Relaxed structures from a DFT study of an O vacancy in a stack of amorphous SiO2 between Pt(111) electrodes

They can include metastable forms and reference structures, such as a clean host or a free molecule. Learned potentials proposed many of the starting structures, and made any amorphous part.

A periodic cell (O75Pt75Si38), relaxed in r2SCAN:
188
Lattice="10.0476 0 0 0.3865 10.0402 0 0.9044 -0.2155 30.2441" pbc="T T T"
Pt 6.729 2.462 0.034
Pt 9.428 3.086 0.031
Pt 1.059 8.401 0.033
Pt 1.403 1.002 0.133
Pt 4.054 1.726 0.076
Pt 7.483 5.095 0.141
Pt 0.248 5.754 0.102
Pt 8.432 7.752 0.099
Pt 3.7 9.036 0.091
Pt 6.4 9.876 0.089
Pt 8.77 0.404 0.166
Pt 2.13 3.689 0.181
Pt 5.509 6.971 0.18
Pt 5.635 1.237 2.297
Pt 8.336 1.998 2.288
Pt 6.323 3.964 2.33
Pt 9.823 7.291 2.314
Pt 2.555 7.893 2.304
Pt 2.925 0.558 2.398
Pt 0.969 2.599 2.4
Pt 3.685 3.262 2.369
Pt 9.076 4.646 2.391
Pt 1.754 5.291 2.367
Pt 4.435 5.93 2.37
Pt 7.129 6.617 2.44
Pt 5.248 8.608 2.398
Pt 7.939 9.301 2.406
Pt 0.616 9.922 2.398
Pt 4.473 0.156 4.605
Pt 7.168 0.828 4.585
Pt 9.853 1.47 4.616
Pt 2.503 2.136 4.646
Pt 5.229 2.819 4.559
Pt 7.92 3.483 4.602
Pt 0.585 4.156 4.63
Pt 3.31 4.833 4.6
Pt 1.364 6.849 4.556
Pt 9.482 8.816 4.624
Pt 2.136 9.522 4.641
Pt 6.016 5.489 4.725
Pt 8.704 6.149 4.683
Pt 4.073 7.5 4.666
Pt 6.78 8.165 4.666
Pt 8.691 0.327 6.829
Pt 4.065 1.719 6.842
Pt 6.751 2.391 6.828
Pt 9.464 3.045 6.849
Pt 1.001 8.356 6.843
Pt 1.333 1.046 6.944
Pt 2.136 3.707 6.865
Pt 4.841 4.405 6.915
Pt 10.3 5.7 6.872
Pt 2.975 6.369 6.902
Pt 8.305 7.67 6.927
Pt 3.699 9.061 6.861
Pt 6.385 9.717 6.85
Pt 7.571 5.053 7.013
Pt 5.618 7.049 7.02
Pt 2.876 0.524 9.111
Pt 5.64 1.251 9.096
Pt 8.291 1.829 9.09
Pt 3.685 3.249 9.142
Pt 1.872 5.323 9.116
Pt 7.972 9.232 9.137
Pt 0.956 2.453 9.155
Pt 6.344 3.853 9.215
Pt 8.988 4.551 9.176
Pt 9.878 7.217 9.158
Pt 2.522 7.925 9.175
Pt 5.247 8.558 9.175
Pt 10.606 9.842 9.171
Pt 7.183 6.587 9.464
Pt 4.491 5.864 9.563
O 10.276 3.732 10.692
O 5.272 9.66 10.913
Si 5.924 6.181 11.369
Si 10.076 3.374 12.257
O 6.509 5.013 12.342
O 5.502 7.402 12.356
Si 5.251 9.018 12.384
O 9.552 1.874 12.579
O 1.535 3.372 12.89
O 9.029 4.436 12.89
O 3.808 9.349 13.042
O 6.448 9.683 13.254
Si 7.555 4.653 13.537
O 1.173 0.383 14.001
Si 9.799 1.14 14.009
O 3.842 4.459 13.99
Si 2.212 4.161 14.1
O 8.573 0.108 14.206
O 1.291 5.469 14.236
Si 2.751 9.365 14.247
O 7.114 3.266 14.266
O 2.105 7.904 14.411
O 7.587 5.905 14.573
Si 7.373 9.922 14.556
Si 1.186 6.802 15.125
O 9.814 2.282 15.188
O 9.723 7.327 15.194
Si 6.591 2.146 15.361
O 7.375 8.494 15.399
O 2.455 3.368 15.545
Si 4.028 3.899 15.55
Si 8.167 7.073 15.551
O 3.573 9.715 15.595
O 5.127 2.75 15.8
O 7.656 2.103 16.61
O 4.164 5.164 16.557
O 1.755 6.443 16.596
Si 9.224 2.54 16.688
O 8.095 6.519 17.076
Si 3.683 9.288 17.142
O 9.21 4.094 17.193
Si 3.194 6.241 17.307
O 3.901 7.697 17.337
O 4.623 -0.034 17.712
O 10.104 1.638 17.705
Si 8.195 5.159 17.936
O 2.332 9.794 17.886
O 6.701 4.513 18.034
Si 0.669 0.426 18.579
O 5.688 2.166 18.648
O 2.913 5.678 18.781
Si 5.131 0.712 19.032
O 9.91 9.396 19.009
Si 6.121 3.592 19.238
O 8.639 5.467 19.486
O 6.29 -0.142 19.818
O 3.862 0.907 20.044
O 4.852 4.284 19.95
O 0.897 0.815 20.186
Si 3.533 5.183 20.179
O 7.351 3.388 20.289
Si 9.611 -0.08 20.568
Si 8.38 4.536 20.817
O 8.385 0.928 20.945
O 2.407 4.321 20.954
O 3.931 6.5 21.01
Si 6.906 0.347 21.264
O 9.827 4.037 21.33
Si 4.196 0.528 21.578
O 10.028 8.797 21.706
O 4.611 8.962 21.656
O 5.675 1.209 21.878
Si 1.19 4.412 22.018
O 7.598 5.173 22.082
Si 4.406 7.471 22.197
O 7.588 9.303 22.431
O 3.209 1.071 22.702
O 1.177 5.923 22.652
O 5.837 6.978 22.724
Si 8.966 8.635 22.955
Si 7.153 6.213 23.227
O 1.474 3.407 23.261
O 3.236 7.492 23.325
O 8.466 7.162 23.403
Si 2.081 6.505 23.88
Si 3.493 1.123 24.286
O 9.695 9.288 24.255
Si 2.332 3.679 24.615
O 2.804 5.231 24.591
O 3.636 2.695 24.675
O 6.73 5.579 24.678
O 4.718 0.155 24.783
O 2.164 0.57 25.014
O 1.147 7.261 24.952
O 5.147 7.531 25.497
Si 10.28 8.461 25.539
O 1.388 3.386 25.89
Si 5.949 6.188 25.977
Si 5.186 9.083 25.989
O 9.004 7.981 26.376
Si 2.092 0.1 26.563
O 11.175 9.272 26.621
O 4.967 5.143 26.732
O 6.609 9.231 26.769
O 3.858 9.337 26.907
O 6.985 6.644 27.134
Si 7.684 8.098 27.279
Si 1.722 2.987 27.425
O 2.004 1.378 27.538
O 3.155 3.71 27.766
Si 4.345 4.741 28.186
O 10.539 3.416 28.341
O 8.064 8.39 28.816
Pt 3.791 6.165 29.944
Pt 5.7 4.135 29.977

A periodic cell (O75Pt75Si38), relaxed in r2SCAN:
188
Lattice="10.0476 0 0 0.3865 10.0402 0 0.9044 -0.2155 30.2441" pbc="T T T"
Pt 0.315 5.55 0.049
Pt 4.201 1.476 0.111
Pt 6.829 2.207 0.088
Pt 9.514 2.836 0.097
Pt 5.711 6.826 0.146
Pt 1.159 8.2 0.06
Pt 3.821 8.83 0.088
Pt 6.553 9.569 0.094
Pt 8.917 0.148 0.178
Pt 1.53 0.789 0.179
Pt 2.325 3.435 0.237
Pt 7.599 4.854 0.183
Pt 8.462 7.525 0.18
Pt 5.793 1.026 2.347
Pt 8.514 1.775 2.312
Pt 10.04 7.013 2.313
Pt 2.72 7.69 2.323
Pt 3.075 0.348 2.437
Pt 3.855 3.043 2.421
Pt 6.494 3.735 2.393
Pt 9.246 4.41 2.44
Pt 1.927 5.058 2.378
Pt 4.598 5.713 2.387
Pt 5.406 8.408 2.388
Pt 8.116 9.078 2.434
Pt 0.771 9.699 2.447
Pt 1.141 2.377 2.462
Pt 7.287 6.391 2.47
Pt 7.365 0.622 4.597
Pt 5.396 2.62 4.616
Pt 1.537 6.635 4.575
Pt 9.655 8.585 4.643
Pt 5.035 9.997 4.622
Pt 10.049 1.249 4.687
Pt 2.673 1.923 4.716
Pt 8.098 3.27 4.659
Pt 0.765 3.95 4.672
Pt 3.479 4.633 4.651
Pt 6.175 5.298 4.746
Pt 8.864 5.94 4.697
Pt 4.234 7.315 4.66
Pt 6.943 7.971 4.67
Pt 2.299 9.319 4.685
Pt 8.869 0.149 6.87
Pt 4.239 1.529 6.897
Pt 6.93 2.199 6.866
Pt 9.645 2.855 6.898
Pt 2.3 3.522 6.911
Pt 4.996 4.221 6.948
Pt 10.443 5.521 6.888
Pt 3.117 6.202 6.91
Pt 8.458 7.5 6.937
Pt 1.146 8.184 6.875
Pt 3.859 8.895 6.88
Pt 6.552 9.547 6.867
Pt 7.716 4.88 7.033
Pt 5.774 6.879 7.005
Pt 1.547 0.851 7.095
Pt 5.839 1.127 9.121
Pt 8.465 1.693 9.142
Pt 1.985 5.163 9.134
Pt 5.393 8.366 9.145
Pt 1.101 2.324 9.243
Pt 3.834 3.091 9.183
Pt 6.483 3.735 9.243
Pt 9.111 4.425 9.192
Pt 10.001 7.069 9.181
Pt 2.646 7.761 9.175
Pt 8.099 9.092 9.168
Pt 0.675 9.68 9.24
Pt 3.018 0.363 9.258
Pt 4.587 5.721 9.528
Pt 7.304 6.449 9.486
O 10.391 3.703 10.709
O 5 9.732 10.789
Si 5.912 6.25 11.336
O 5.441 7.518 12.248
Si 10.05 3.413 12.264
Si 5.09 9.114 12.295
O 6.427 5.117 12.379
O 9.515 1.912 12.548
O 8.955 4.475 12.81
O 1.461 3.446 12.993
O 3.64 9.384 12.963
O 6.278 9.822 13.152
Si 7.514 4.728 13.519
O 1.029 0.392 14.05
Si 9.682 1.199 13.997
O 8.412 0.213 14.144
O 3.68 4.646 14.109
Si 2.07 4.256 14.223
Si 2.633 9.388 14.216
O 7.045 3.352 14.251
O 1.07 5.505 14.395
O 2.02 7.913 14.399
Si 6.823 -0.017 14.475
O 7.6 5.982 14.547
O 9.69 2.378 15.141
Si 1.064 6.898 15.197
Si 6.482 2.248 15.34
O 9.631 7.509 15.267
O 7.219 8.576 15.291
Si 8.064 7.194 15.532
O 3.524 9.746 15.518
O 2.361 3.44 15.643
Si 3.916 4.028 15.638
O 5.046 2.896 15.807
O 7.553 2.184 16.583
Si 9.106 2.675 16.642
O 4.036 5.258 16.687
O 1.658 6.593 16.67
O 9.054 4.233 17.141
O 7.931 6.652 17.059
Si 3.61 9.409 17.089
Si 3.091 6.387 17.394
O 3.826 7.83 17.369
O 4.537 0.13 17.633
O 10.042 1.828 17.648
O 1.862 -0.086 17.78
Si 8.056 5.292 17.924
O 6.569 4.643 18.053
Si 0.588 0.583 18.479
O 5.618 2.288 18.657
O 2.798 5.897 18.891
O 9.802 9.564 18.852
Si 5.024 0.837 18.983
Si 5.998 3.723 19.261
O 8.521 5.604 19.47
O 6.153 -0.053 19.771
O 4.693 4.373 19.949
O 3.734 1.03 19.969
O 0.784 0.94 20.093
O 7.219 3.561 20.33
Si 3.419 5.312 20.258
Si 9.475 0.06 20.42
O 8.251 1.065 20.81
Si 8.236 4.728 20.839
O 2.273 4.461 21.019
O 3.894 6.566 21.143
Si 6.783 0.486 21.195
O 9.68 4.26 21.398
Si 4.056 0.68 21.514
O 9.891 8.91 21.521
O 4.468 9.113 21.602
O 5.545 1.349 21.8
Si 1.053 4.614 22.079
O 7.416 5.387 22.075
Si 4.314 7.655 22.244
O 7.508 9.489 22.387
O 3.053 1.262 22.612
O 1.094 6.141 22.663
O 5.751 7.249 22.829
Si 8.906 8.804 22.831
Si 7.074 6.442 23.251
O 8.427 7.342 23.316
O 3.125 7.739 23.35
O 1.301 3.645 23.364
Si 1.996 6.718 23.895
O 9.729 9.479 24.055
Si 3.306 1.312 24.203
O 3.527 2.875 24.609
O 2.77 5.45 24.566
O 4.474 0.262 24.66
Si 2.263 3.911 24.652
O 6.732 5.863 24.746
O 1.959 0.854 24.968
O 1.042 7.433 24.977
Si 10.147 8.68 25.419
O 4.969 7.664 25.576
Si 4.97 9.26 25.925
O 1.431 3.717 26.027
Si 5.924 6.421 26.057
O 8.755 8.28 26.091
Si 1.884 0.337 26.504
O 10.969 9.506 26.545
O 6.395 9.528 26.649
O 5.106 5.248 26.817
O 3.641 9.557 26.829
O 6.894 7.014 27.216
Si 7.569 8.499 27.162
O 1.775 1.577 27.528
Si 1.86 3.2 27.502
O 3.416 3.623 27.734
Si 4.544 4.689 28.242
O 8.219 9.017 28.514
O 10.938 3.811 28.643
Pt 5.856 3.953 30.025
Pt 3.935 5.973 30.07

A periodic cell (O75Pt75Si38), relaxed in r2SCAN:
188
Lattice="10.0476 0 0 0.3865 10.0402 0 0.9044 -0.2155 30.2441" pbc="T T T"
Pt 6.729 2.469 0.038
Pt 9.428 3.093 0.032
Pt 1.06 8.407 0.035
Pt 1.403 1.009 0.134
Pt 4.054 1.733 0.079
Pt 7.483 5.103 0.144
Pt 0.247 5.762 0.104
Pt 8.431 7.761 0.1
Pt 3.7 9.043 0.094
Pt 6.401 9.881 0.092
Pt 8.77 0.411 0.168
Pt 2.129 3.697 0.184
Pt 5.51 6.98 0.184
Pt 5.632 1.244 2.3
Pt 8.333 2.006 2.29
Pt 6.32 3.972 2.334
Pt 9.821 7.299 2.316
Pt 2.552 7.901 2.308
Pt 2.921 0.566 2.4
Pt 0.967 2.607 2.401
Pt 3.682 3.27 2.372
Pt 9.073 4.654 2.393
Pt 1.752 5.299 2.371
Pt 4.432 5.938 2.374
Pt 7.127 6.625 2.443
Pt 5.246 8.615 2.402
Pt 7.938 9.308 2.408
Pt 0.613 9.93 2.399
Pt 4.469 0.165 4.608
Pt 7.163 0.838 4.586
Pt 9.848 1.48 4.616
Pt 2.499 2.145 4.649
Pt 5.224 2.829 4.563
Pt 7.915 3.492 4.605
Pt 0.581 4.165 4.632
Pt 3.307 4.842 4.605
Pt 1.361 6.858 4.56
Pt 9.479 8.826 4.626
Pt 2.132 9.531 4.644
Pt 6.013 5.499 4.73
Pt 8.701 6.158 4.686
Pt 4.069 7.509 4.671
Pt 6.777 8.174 4.669
Pt 8.687 0.337 6.83
Pt 4.061 1.73 6.846
Pt 6.747 2.401 6.831
Pt 0.997 8.366 6.845
Pt 1.329 1.056 6.944
Pt 9.461 3.055 6.851
Pt 2.133 3.717 6.868
Pt 4.838 4.415 6.919
Pt 10.297 5.709 6.875
Pt 2.971 6.379 6.908
Pt 8.303 7.68 6.929
Pt 3.694 9.071 6.865
Pt 6.381 9.728 6.853
Pt 7.568 5.063 7.015
Pt 5.615 7.06 7.024
Pt 2.875 0.535 9.113
Pt 5.637 1.261 9.1
Pt 8.289 1.84 9.093
Pt 3.683 3.26 9.146
Pt 1.87 5.335 9.121
Pt 7.97 9.243 9.137
Pt 0.956 2.463 9.157
Pt 6.342 3.863 9.219
Pt 8.986 4.561 9.178
Pt 9.876 7.228 9.16
Pt 2.52 7.937 9.18
Pt 5.244 8.57 9.179
Pt 10.605 9.854 9.171
Pt 7.181 6.598 9.466
Pt 4.489 5.875 9.567
O 10.277 3.742 10.694
O 5.282 9.665 10.919
Si 5.925 6.186 11.372
Si 10.077 3.382 12.259
O 6.508 5.018 12.344
O 5.505 7.406 12.36
Si 5.248 9.022 12.388
O 9.555 1.88 12.578
O 1.536 3.383 12.893
O 9.028 4.442 12.893
O 3.797 9.345 13.035
O 6.434 9.691 13.267
Si 7.555 4.66 13.54
O 1.167 0.38 14.001
Si 9.797 1.143 14.007
O 3.838 4.472 14.004
Si 2.208 4.168 14.109
O 8.567 0.114 14.2
Si 2.748 9.367 14.247
O 7.113 3.275 14.272
O 1.282 5.472 14.253
O 2.109 7.904 14.428
O 7.59 5.915 14.572
Si 7.37 9.929 14.562
Si 1.184 6.806 15.139
O 9.813 2.286 15.186
O 9.724 7.338 15.208
Si 6.591 2.152 15.365
O 7.375 8.502 15.406
O 2.452 3.365 15.548
Si 4.024 3.901 15.56
Si 8.166 7.08 15.557
O 3.578 9.728 15.589
O 5.126 2.755 15.806
O 7.658 2.108 16.612
O 4.155 5.158 16.577
O 1.751 6.443 16.61
Si 9.226 2.544 16.687
O 8.089 6.52 17.08
Si 3.687 9.294 17.134
O 9.212 4.098 17.195
Si 3.193 6.249 17.317
O 3.904 7.703 17.321
O 4.629 -0.035 17.709
O 10.108 1.641 17.701
Si 8.194 5.16 17.939
O 2.338 9.798 17.882
O 6.701 4.51 18.038
Si 0.673 0.429 18.574
O 5.707 2.154 18.65
O 2.92 5.712 18.802
Si 5.138 0.705 19.031
O 9.915 9.397 19.003
Si 6.122 3.586 19.238
O 8.637 5.469 19.489
O 6.677 9.884 19.821
O 4.836 4.261 19.937
O 3.867 0.907 20.041
O 0.898 0.819 20.182
Si 3.533 5.177 20.188
O 7.346 3.393 20.299
Si 9.614 -0.079 20.562
Si 8.373 4.543 20.824
O 8.384 0.924 20.938
O 2.395 4.318 20.947
O 3.957 6.466 21.048
Si 6.908 0.338 21.264
O 9.818 4.046 21.345
Si 4.195 0.521 21.574
O 4.596 8.954 21.642
O 10.036 8.799 21.701
O 5.675 1.196 21.879
Si 1.187 4.416 22.021
O 7.583 5.186 22.082
Si 4.413 7.47 22.212
O 7.599 9.3 22.433
O 3.209 1.065 22.7
O 1.186 5.926 22.655
O 5.849 7.011 22.752
Si 8.979 8.635 22.954
Si 7.16 6.224 23.237
O 1.477 3.409 23.262
O 3.24 7.498 23.337
O 8.483 7.161 23.405
Si 2.087 6.506 23.887
Si 3.493 1.12 24.284
O 9.711 9.288 24.252
Si 2.336 3.678 24.615
O 2.812 5.23 24.594
O 3.639 2.692 24.672
O 6.74 5.588 24.688
O 4.716 0.15 24.78
O 2.164 0.57 25.015
O 1.151 7.255 24.961
O 5.145 7.53 25.51
Si 10.285 8.461 25.541
O 1.392 3.387 25.89
Si 5.955 6.191 25.987
Si 5.186 9.085 25.992
O 9.002 7.987 26.371
Si 2.093 0.104 26.566
O 11.177 9.272 26.625
O 4.977 5.141 26.739
O 6.61 9.237 26.768
O 3.86 9.343 26.911
O 6.988 6.653 27.145
Si 7.687 8.108 27.281
Si 1.724 2.991 27.427
O 2.005 1.382 27.54
O 3.155 3.716 27.769
Si 4.347 4.743 28.191
O 10.54 3.42 28.341
O 8.076 8.409 28.814
Pt 3.791 6.172 29.946
Pt 5.7 4.142 29.985

A periodic cell (O76Pt75Si38), relaxed in r2SCAN:
189
Lattice="10.0476 0 0 0.3865 10.0402 0 0.9044 -0.2155 30.2441" pbc="T T T"
Pt 6.719 2.453 0.013
Pt 9.415 3.072 0.025
Pt 1.056 8.392 0.015
Pt 8.762 0.388 0.147
Pt 1.396 0.994 0.118
Pt 4.048 1.719 0.056
Pt 7.478 5.082 0.125
Pt 0.246 5.74 0.086
Pt 8.432 7.736 0.086
Pt 3.696 9.028 0.074
Pt 6.392 9.873 0.075
Pt 2.127 3.678 0.167
Pt 5.506 6.959 0.163
Pt 5.635 1.223 2.28
Pt 8.335 1.98 2.272
Pt 3.686 3.246 2.349
Pt 6.324 3.947 2.31
Pt 1.754 5.276 2.35
Pt 4.435 5.913 2.345
Pt 9.825 7.277 2.295
Pt 2.554 7.879 2.284
Pt 2.923 0.543 2.378
Pt 0.968 2.583 2.386
Pt 9.075 4.63 2.378
Pt 7.13 6.6 2.421
Pt 5.247 8.592 2.379
Pt 7.936 9.284 2.387
Pt 0.611 9.909 2.382
Pt 5.231 2.796 4.536
Pt 1.362 6.83 4.535
Pt 4.474 0.133 4.582
Pt 7.172 0.806 4.566
Pt 9.86 1.447 4.609
Pt 2.505 2.112 4.628
Pt 7.927 3.462 4.583
Pt 0.588 4.135 4.613
Pt 3.31 4.809 4.577
Pt 4.071 7.474 4.639
Pt 6.779 8.142 4.646
Pt 9.48 8.797 4.606
Pt 2.134 9.502 4.621
Pt 6.02 5.463 4.7
Pt 8.706 6.13 4.663
Pt 8.69 0.301 6.817
Pt 4.069 1.684 6.82
Pt 6.761 2.366 6.799
Pt 9.471 3.017 6.836
Pt 2.136 3.672 6.843
Pt 10.297 5.675 6.85
Pt 0.994 8.331 6.822
Pt 3.696 9.031 6.83
Pt 6.386 9.691 6.828
Pt 1.342 1.008 6.945
Pt 4.842 4.367 6.883
Pt 2.972 6.336 6.875
Pt 8.302 7.648 6.909
Pt 7.571 5.027 6.992
Pt 5.619 7.02 6.986
Pt 2.867 0.48 9.107
Pt 5.644 1.215 9.064
Pt 8.289 1.799 9.078
Pt 0.955 2.409 9.14
Pt 3.683 3.197 9.114
Pt 1.852 5.281 9.089
Pt 9.86 7.184 9.142
Pt 2.506 7.881 9.135
Pt 5.236 8.515 9.136
Pt 7.951 9.205 9.131
Pt 6.346 3.811 9.191
Pt 8.99 4.522 9.157
Pt 10.585 9.801 9.161
Pt 7.168 6.556 9.436
Pt 4.473 5.809 9.482
O 10.317 3.695 10.668
O 5.007 9.586 10.879
Si 5.867 6.121 11.307
Si 10.11 3.36 12.235
O 6.511 5.002 12.296
O 5.317 7.297 12.281
Si 5.24 8.929 12.328
O 9.579 1.869 12.581
O 9.047 4.433 12.817
O 1.554 3.397 12.905
O 6.686 9.386 12.924
O 3.996 9.414 13.244
Si 7.58 4.648 13.464
O 1.19 0.358 13.955
Si 9.814 1.117 14.002
O 3.817 4.602 13.995
Si 2.204 4.223 14.105
O 8.574 0.098 14.187
O 7.132 3.278 14.2
O 1.244 5.5 14.253
Si 2.789 9.388 14.301
Si 7.403 9.701 14.333
O 2.171 7.901 14.369
O 7.642 5.851 14.54
O 6.171 0.888 14.958
Si 1.191 6.861 15.098
O 9.731 7.397 15.112
O 9.848 2.241 15.201
O 7.343 8.382 15.282
Si 6.541 2.383 15.419
Si 8.206 7.031 15.496
O 2.474 3.487 15.574
Si 4.008 4.123 15.578
O 3.429 9.765 15.728
O 5.181 3.098 15.911
O 7.66 2.207 16.58
O 4.11 5.399 16.557
O 1.687 6.574 16.611
Si 9.238 2.582 16.676
O 8.158 6.544 17.039
O 9.254 4.144 17.153
Si 3.623 9.393 17.271
Si 3.098 6.37 17.375
O 3.797 7.812 17.532
O 4.603 0.04 17.777
O 10.056 1.711 17.762
Si 8.244 5.196 17.917
O 6.741 4.572 18.018
O 1.934 -0.096 18.053
Si 0.627 0.55 18.693
O 5.71 2.23 18.651
O 2.802 5.689 18.797
Si 5.131 0.798 19.079
O 9.881 9.511 19.13
Si 6.129 3.668 19.219
O 8.689 5.505 19.464
O 6.278 -0.047 19.895
O 4.838 4.364 19.885
O 3.861 1.027 20.087
Si 3.503 5.223 20.17
O 0.837 0.974 20.294
O 7.338 3.47 20.294
Si 9.575 0.048 20.682
Si 8.398 4.596 20.804
O 2.43 4.335 20.989
O 3.913 6.549 20.981
O 8.34 1.038 21.068
O 9.833 4.066 21.321
Si 6.867 0.428 21.356
Si 4.156 0.583 21.609
O 4.565 9.012 21.63
O 10.01 8.911 21.805
O 5.621 1.264 21.97
Si 1.188 4.432 22.025
O 7.632 5.267 22.058
Si 4.39 7.515 22.172
O 7.555 9.375 22.513
O 3.146 1.074 22.735
O 1.168 5.946 22.652
O 5.832 7.039 22.687
Si 8.936 8.712 23.037
Si 7.141 6.273 23.212
O 1.452 3.428 23.271
O 3.235 7.506 23.314
O 8.441 7.228 23.451
Si 2.075 6.53 23.877
Si 3.464 1.134 24.312
O 9.657 9.34 24.352
Si 2.311 3.698 24.623
O 2.783 5.251 24.598
O 6.686 5.601 24.636
O 3.613 2.709 24.687
O 4.699 0.172 24.796
O 1.148 7.302 24.942
O 2.147 0.572 25.055
O 5.118 7.546 25.493
Si 10.284 8.473 25.588
O 1.367 3.395 25.895
Si 5.92 6.194 25.949
Si 5.183 9.095 25.995
O 9.031 7.946 26.432
Si 2.095 0.104 26.605
O 4.944 5.146 26.706
O 6.623 9.22 26.75
O 11.19 9.258 26.68
O 3.874 9.358 26.939
O 6.971 6.629 27.099
Si 7.676 8.073 27.277
Si 1.708 2.998 27.429
O 1.992 1.391 27.565
O 3.143 3.719 27.758
Si 4.337 4.746 28.169
O 10.527 3.435 28.343
O 8.012 8.337 28.83
Pt 3.787 6.16 29.933
Pt 5.694 4.126 29.953

A periodic cell (O75Pt75Si38), relaxed in HSE06:
188
Lattice="10.0476 0 0 0.3865 10.0402 0 0.9044 -0.2155 30.2441" pbc="T T T"
Pt 9.429 3.139 0.028
Pt 4.113 1.79 0.086
Pt 0.284 5.794 0.126
Pt 1.101 8.465 0.056
Pt 6.467 9.925 0.106
Pt 8.83 0.474 0.187
Pt 1.473 1.048 0.187
Pt 2.165 3.724 0.2
Pt 7.499 5.145 0.168
Pt 5.533 7.021 0.232
Pt 8.468 7.811 0.15
Pt 3.732 9.056 0.155
Pt 5.721 1.278 2.246
Pt 8.383 2.074 2.252
Pt 6.317 4.006 2.288
Pt 9.847 7.348 2.319
Pt 2.618 7.934 2.32
Pt 2.985 0.585 2.426
Pt 0.991 2.636 2.437
Pt 3.695 3.278 2.359
Pt 9.093 4.725 2.405
Pt 1.777 5.346 2.36
Pt 4.472 5.984 2.374
Pt 5.337 8.663 2.446
Pt 0.646 9.944 2.43
Pt 7.165 6.654 2.5
Pt 8.002 9.35 2.451
Pt 5.243 2.85 4.482
Pt 3.303 4.833 4.539
Pt 1.415 6.884 4.518
Pt 4.531 0.203 4.582
Pt 7.193 0.866 4.556
Pt 9.85 1.461 4.634
Pt 2.502 2.133 4.648
Pt 7.948 3.528 4.551
Pt 0.597 4.175 4.613
Pt 2.175 9.547 4.644
Pt 6.018 5.491 4.734
Pt 8.731 6.183 4.717
Pt 4.118 7.514 4.707
Pt 6.798 8.166 4.721
Pt 9.501 8.807 4.662
Pt 6.757 2.419 6.737
Pt 8.657 0.302 6.819
Pt 4.053 1.719 6.785
Pt 9.455 3.05 6.823
Pt 2.105 3.663 6.833
Pt 10.328 5.693 6.826
Pt 1.033 8.341 6.815
Pt 3.729 9.067 6.847
Pt 6.377 9.72 6.818
Pt 4.822 4.39 6.859
Pt 3.002 6.35 6.873
Pt 8.297 7.637 6.95
Pt 1.291 1.025 6.971
Pt 7.582 5.039 7.016
Pt 5.625 7.029 7.06
Pt 5.601 1.226 9.02
Pt 8.243 1.78 9.044
Pt 1.886 5.317 9.045
Pt 2.837 0.471 9.067
Pt 0.898 2.426 9.131
Pt 3.678 3.245 9.068
Pt 9.862 7.168 9.134
Pt 7.953 9.199 9.126
Pt 6.316 3.791 9.173
Pt 8.962 4.511 9.154
Pt 2.485 7.908 9.157
Pt 5.244 8.543 9.193
Pt 10.559 9.786 9.167
Pt 7.165 6.548 9.447
Pt 4.502 5.845 9.52
O 10.24 3.684 10.644
O 5.182 9.597 10.91
Si 5.906 6.15 11.345
Si 10.071 3.359 12.22
O 6.5 4.989 12.313
O 5.469 7.352 12.341
Si 5.222 8.967 12.379
O 9.572 1.86 12.572
O 1.534 3.399 12.838
O 9.018 4.414 12.849
O 3.805 9.312 13.08
O 6.443 9.627 13.217
Si 7.55 4.633 13.503
O 1.164 0.361 14.004
Si 9.793 1.119 13.999
O 3.827 4.474 13.972
Si 2.202 4.163 14.068
O 8.56 0.09 14.165
O 7.109 3.247 14.23
O 1.271 5.457 14.235
Si 2.735 9.343 14.267
O 2.082 7.887 14.423
O 7.59 5.886 14.536
Si 7.365 9.891 14.515
Si 1.171 6.781 15.132
O 9.793 2.249 15.187
O 9.711 7.303 15.211
Si 6.574 2.125 15.314
O 7.373 8.472 15.374
O 2.447 3.346 15.494
Si 4.012 3.888 15.52
Si 8.151 7.044 15.535
O 3.54 9.696 15.622
O 5.114 2.738 15.748
O 4.136 5.135 16.548
O 7.622 2.075 16.573
O 1.746 6.419 16.597
Si 9.188 2.501 16.679
O 8.058 6.471 17.051
O 9.174 4.047 17.205
Si 3.657 9.265 17.164
Si 3.183 6.219 17.307
O 3.886 7.675 17.343
O 4.587 -0.05 17.745
O 10.055 1.582 17.692
Si 8.167 5.127 17.935
O 2.303 9.76 17.904
O 6.674 4.492 18.058
Si 0.635 0.393 18.582
O 5.694 2.14 18.679
O 2.909 5.667 18.784
O 9.893 9.359 19.036
Si 5.11 0.697 19.057
Si 6.1 3.576 19.264
O 8.624 5.453 19.477
O 6.643 9.87 19.845
O 4.815 4.251 19.959
O 3.848 0.914 20.069
O 0.863 0.809 20.179
Si 3.517 5.178 20.188
O 7.325 3.403 20.325
Si 9.591 -0.09 20.581
Si 8.362 4.552 20.826
O 8.36 0.914 20.935
O 2.379 4.346 20.97
O 3.942 6.489 21.012
Si 6.89 0.335 21.276
O 9.807 4.059 21.349
Si 4.188 0.527 21.597
O 10.019 8.813 21.742
O 4.573 8.963 21.662
O 5.667 1.201 21.889
Si 1.167 4.432 22.038
O 7.593 5.212 22.084
Si 4.392 7.469 22.199
O 7.584 9.318 22.459
O 3.229 1.079 22.737
O 1.151 5.937 22.678
O 5.827 7.002 22.729
Si 8.958 8.653 22.989
Si 7.14 6.237 23.236
O 1.461 3.427 23.277
O 3.225 7.48 23.326
O 8.45 7.184 23.434
Si 2.061 6.521 23.897
Si 3.527 1.163 24.314
O 9.683 9.306 24.289
Si 2.32 3.699 24.627
O 2.776 5.252 24.615
O 3.642 2.74 24.675
O 6.707 5.602 24.682
O 4.759 0.219 24.835
O 2.204 0.606 25.042
O 1.14 7.291 24.969
O 5.182 7.592 25.516
Si 10.295 8.499 25.571
O 1.393 3.396 25.909
Si 5.961 6.234 25.987
Si 5.221 9.135 26.028
O 9.041 8.054 26.456
Si 2.125 0.14 26.587
O 1.167 9.306 26.629
O 4.968 5.219 26.765
O 6.633 9.262 26.829
O 3.889 9.382 26.939
O 7.027 6.669 27.118
Si 7.702 8.121 27.329
Si 1.744 3.021 27.445
O 2.028 1.415 27.563
O 3.172 3.757 27.769
Si 4.35 4.786 28.209
O 10.577 3.461 28.369
O 8.019 8.338 28.898
Pt 5.719 4.192 29.982
Pt 3.814 6.188 29.984
Pt 7.655 2.306 30.206
